Relaxed surfaces of InSiAsO6 (P312)

Miller indices refer to the conventional cell with roughly a = 4.7 Å, c = 4.5 Å. A slab's termination, or an adsorbate's site, needn't be the most stable one. Unless it was free, the lattice is the bulk crystal's, which may come from another functional.

A (2-1-12) slab (7 As, 7 In, 42 O and 7 Si atoms), relaxed in r2SCAN+rVV10:
63
Lattice="6.5858 0 0 0 8.2085 0 0 0 26.4991" pbc="T T F"
O 1.359 4.141 7.246
O 3.291 2.493 7.949
O 3.291 5.639 7.973
In 4.714 4.151 8.335
As 1.665 2.835 8.386
Si 1.726 5.37 8.415
O 6.473 5.609 8.529
O 6.405 2.569 8.556
O 6.079 0.029 8.772
O 1.595 1.416 9.513
O 1.658 6.767 9.454
O 1.837 4.124 9.617
Si 6.406 1.326 9.846
As 6.412 6.882 9.827
In 3.147 8.2 10.008
O 4.66 1.51 10.226
O 4.632 6.669 10.266
O 4.504 4.132 10.455
O 0.105 0.026 11.061
O 6.52 2.555 11.181
O 6.495 5.632 11.213
As 4.755 2.725 11.568
Si 4.765 5.488 11.566
In 1.394 4.108 11.695
O 2.968 2.579 11.947
O 3.003 5.603 11.912
O 2.799 0.029 12.118
O 5.043 4.134 12.703
O 4.806 1.509 12.924
O 4.84 6.675 12.889
Si 3.058 1.38 13.25
As 3.058 6.826 13.25
In 6.351 8.204 13.25
O 1.31 1.509 13.575
O 1.276 6.675 13.61
O 1.073 4.134 13.796
O 3.317 0.029 14.381
O 3.149 2.579 14.552
O 3.113 5.603 14.587
In 4.722 4.108 14.804
As 1.362 2.725 14.931
Si 1.352 5.488 14.933
O 6.182 2.555 15.318
O 6.207 5.632 15.286
O 6.012 0.026 15.438
O 1.613 4.132 16.044
O 1.484 6.669 16.233
O 1.457 1.51 16.273
In 2.969 8.2 16.492
Si 6.296 1.326 16.654
As 6.29 6.882 16.672
O 4.279 4.124 16.882
O 4.522 1.416 16.986
O 4.458 6.767 17.046
O 0.037 0.029 17.727
O 6.298 2.569 17.943
O 6.229 5.609 17.97
As 4.451 2.835 18.113
Si 4.39 5.37 18.084
In 1.402 4.151 18.164
O 2.826 5.639 18.526
O 2.825 2.493 18.55
O 4.758 4.141 19.253

A (10-12) slab (6 As, 6 In, 36 O and 6 Si atoms), relaxed in r2SCAN+rVV10 with the first 20 atoms held:
54
Lattice="4.7392 0 0 0 9.3964 0 0 0 26.0588" pbc="T T F"
O 0.62 7.382 10.899
O 1.75 2.832 11.165
As 2.37 4.534 11.351
O 3.269 6.094 11.616
O 3.84 1.544 11.882
In 2.37 8.037 12.017
O 0.851 5.157 12.138
O 1.519 0.607 12.404
Si 2.37 2.143 12.683
O 2.989 3.796 12.896
O 4.12 8.643 13.162
As 0 0.948 13.349
O 0.899 2.509 13.614
O 1.47 7.356 13.88
In 0 4.451 14.015
O 3.22 1.572 14.136
O 3.888 6.418 14.402
Si 0 7.954 14.68
O 0.62 0.211 14.894
O 1.75 5.058 15.16
O 1.972 0.9 7.046
O 2.815 3.92 7.173
As 2.114 2.463 7.75
O 3.867 8.682 7.825
In 2.422 5.752 8.219
O 0.634 2.99 8.29
O 1.558 7.719 8.258
Si 2.463 9.315 8.553
O 3.015 1.644 9.014
O 4.206 6.363 9.1
As 0.017 8.131 9.26
O 0.97 0.251 9.472
O 1.449 5.112 9.905
In 0.017 2.179 10.123
O 3.242 8.718 10.085
O 3.856 4.215 10.36
Si 4.735 5.743 10.727
As 2.377 6.748 15.352
O 3.285 8.303 15.602
O 3.837 3.808 15.921
In 2.357 0.921 16.03
O 0.853 7.38 16.091
O 1.474 2.894 16.519
Si 2.379 4.363 16.791
O 4.143 1.391 17.01
O 2.941 6.083 16.952
As 4.686 3.14 17.528
O 1.679 0.075 17.724
O 0.89 4.814 17.752
In 4.727 6.802 17.897
O 3.229 3.833 18.199
Si 0.268 0.581 18.254
O 4.299 8.597 18.804
O 0.434 2.116 18.955

A (11-22) slab (7 As, 7 In, 42 O and 7 Si atoms), relaxed in r2SCAN+rVV10:
63
Lattice="6.5858 0 0 0 8.2085 0 0 0 24.7782" pbc="T T F"
O 5.488 8.175 7.028
O 5.164 5.78 7.35
O 1.242 2.522 7.392
O 5.14 2.483 7.358
O 1.182 5.708 7.447
O 1.132 8.175 7.482
As 6.543 1.442 7.585
Si 6.562 6.771 7.622
In 3.311 8.176 7.638
O 3.632 4.07 8.746
In 1.465 4.164 8.84
O 3.455 1.537 8.964
Si 4.762 2.743 9.045
As 4.77 5.452 9.044
O 3.403 6.676 9.023
O 6.086 1.475 9.288
O 5.908 4.067 9.336
O 6.113 6.779 9.269
O 1.91 8.183 10.436
O 1.724 2.63 10.632
O 1.753 5.612 10.616
As 3.029 1.394 10.741
Si 3.038 6.818 10.748
O 4.389 2.608 10.797
O 4.361 5.617 10.832
In 6.333 8.205 10.837
O 4.162 8.184 11.019
O 0.21 4.072 12.107
O 0.057 1.546 12.276
O 0.016 6.692 12.315
Si 1.353 2.758 12.389
In 4.646 4.101 12.389
As 1.353 5.447 12.389
O 2.649 1.546 12.502
O 2.69 6.692 12.463
O 2.496 4.072 12.672
O 5.13 8.184 13.759
O 4.93 5.617 13.946
In 2.959 8.205 13.941
As 6.263 1.394 14.037
O 4.902 2.608 13.981
Si 6.254 6.818 14.03
O 0.982 2.63 14.146
O 0.953 5.612 14.162
O 0.796 8.183 14.343
O 3.384 4.067 15.442
O 3.206 1.475 15.491
O 3.179 6.779 15.51
Si 4.53 2.743 15.733
As 4.522 5.452 15.734
O 5.837 1.537 15.814
O 5.889 6.676 15.755
In 1.241 4.164 15.938
O 5.66 4.07 16.032
In 5.981 8.176 17.14
As 2.749 1.442 17.193
Si 2.73 6.771 17.156
O 1.524 5.708 17.331
O 1.574 8.175 17.297
O 1.464 2.522 17.386
O 4.152 2.483 17.42
O 4.128 5.78 17.428
O 3.804 8.175 17.751

A (0001) slab (6 As, 6 In, 36 O and 6 Si atoms), relaxed in r2SCAN+rVV10:
54
Lattice="4.7392 0 0 0 8.2085 0 0 0 28.0594" pbc="T T F"
In 0.007 8.178 7.967
O 3.727 6.541 8.326
O 1.946 8.198 8.29
O 3.826 1.667 8.369
O 1.434 5.719 8.412
O 1.43 2.548 8.451
O 4.125 4.053 8.493
As 2.354 1.461 9.442
Si 0.026 2.797 9.417
As 0.008 5.384 9.377
Si 2.336 6.77 9.416
O 3.044 8.183 10.299
O 0.804 1.445 10.399
O 3.218 5.652 10.429
O 0.835 6.815 10.354
O 3.289 2.584 10.471
O 0.655 4.077 10.494
In 2.4 4.122 11.731
In 4.709 8.197 11.765
O 3.891 1.53 13.042
O 1.477 2.608 13.038
O 4.12 4.077 13.048
O 1.513 5.642 13.034
O 3.831 6.699 13.037
O 1.758 8.184 13.026
As 2.368 1.37 14.026
Si 0.008 2.738 14.029
As 0.001 5.474 14.033
Si 2.362 6.842 14.031
O 0.857 1.538 15.026
O 3.278 2.595 15.022
O 0.612 4.08 15.033
O 3.217 5.634 15.017
O 0.893 6.713 15.021
O 2.989 8.181 15.012
In 4.709 0.017 16.328
In 2.4 4.093 16.294
O 3.891 1.548 17.631
O 3.82 6.688 17.589
O 1.714 8.181 17.566
O 1.534 2.711 17.705
O 1.566 5.549 17.661
O 4.065 4.079 17.76
Si 0.033 2.665 18.644
As 0.016 5.565 18.618
Si 2.343 6.901 18.643
As 2.362 1.28 18.682
O 0.935 1.614 19.647
O 0.939 6.653 19.608
O 2.984 8.157 19.566
O 3.382 2.436 19.734
O 3.283 5.771 19.691
O 0.423 4.094 19.77
In 2.362 4.074 20.092

A (2-1-12) slab (11 As, 11 In, 66 O and 11 Si atoms), relaxed in r2SCAN+rVV10 with the first 33 atoms held:
99
Lattice="6.5858 0 0 0 8.2085 0 0 0 33.0808" pbc="T T F"
O 1.312 1.502 13.557
O 1.277 6.679 13.591
O 1.111 4.132 13.752
O 3.3 0.028 14.393
O 3.134 2.575 14.553
O 3.099 5.606 14.587
As 1.353 2.736 14.895
In 4.646 4.104 14.895
Si 1.353 5.472 14.895
O 6.158 2.575 15.236
O 6.193 5.606 15.203
O 5.991 0.028 15.397
O 1.595 4.132 16.038
O 1.394 1.502 16.232
O 1.429 6.679 16.199
In 2.941 0 16.54
Si 6.234 1.368 16.54
As 6.234 6.84 16.54
O 4.487 1.502 16.848
O 4.453 6.679 16.882
O 4.286 4.132 17.042
O 6.476 0.028 17.684
O 6.31 2.575 17.844
O 6.275 5.606 17.878
As 4.529 2.736 18.186
In 1.236 4.104 18.186
Si 4.529 5.472 18.186
O 2.748 2.575 18.527
O 2.782 5.606 18.494
O 2.581 0.028 18.688
O 4.771 4.132 19.329
O 4.57 1.502 19.523
O 4.604 6.679 19.49
O 1.358 4.144 7.234
O 3.292 2.495 7.94
O 3.292 5.643 7.963
In 4.711 4.152 8.341
As 1.665 2.835 8.373
Si 1.727 5.375 8.403
O 6.471 5.608 8.523
O 6.4 2.577 8.551
O 6.07 0.032 8.765
O 1.657 6.771 9.441
O 1.591 1.419 9.501
O 1.846 4.126 9.6
Si 6.4 1.332 9.837
As 6.407 6.881 9.817
In 3.151 8.204 10.001
O 4.661 1.517 10.231
O 4.634 6.669 10.269
O 4.508 4.136 10.464
O 0.112 0.029 11.044
O 6.524 2.557 11.182
O 6.499 5.635 11.213
As 4.76 2.734 11.586
Si 4.769 5.485 11.58
In 1.408 4.11 11.665
O 2.972 2.577 11.948
O 3.008 5.61 11.914
O 2.803 0.03 12.113
O 5.032 4.135 12.731
O 4.806 1.5 12.926
O 4.842 6.684 12.891
Si 3.06 1.372 13.248
As 3.061 6.837 13.249
In 6.364 8.207 13.2
Si 2.822 1.372 19.833
As 2.82 6.837 19.832
In 6.104 8.207 19.881
O 1.076 1.5 20.155
O 1.04 6.684 20.189
O 0.849 4.135 20.35
O 3.079 0.03 20.968
O 2.91 2.577 21.133
O 2.873 5.61 21.167
In 4.473 4.11 21.416
As 1.122 2.734 21.495
Si 1.112 5.485 21.5
O 5.943 2.557 21.899
O 5.968 5.635 21.868
O 5.769 0.029 22.036
O 1.373 4.136 22.617
O 1.247 6.669 22.812
O 1.22 1.517 22.85
In 2.73 8.204 23.079
Si 6.068 1.332 23.243
As 6.061 6.881 23.264
O 4.036 4.126 23.481
O 4.291 1.419 23.58
O 4.225 6.771 23.639
O 6.397 0.032 24.316
O 6.067 2.577 24.529
O 5.996 5.608 24.557
As 4.217 2.835 24.708
In 1.171 4.152 24.74
Si 4.154 5.375 24.678
O 2.589 2.495 25.141
O 2.589 5.643 25.118
O 4.523 4.144 25.846
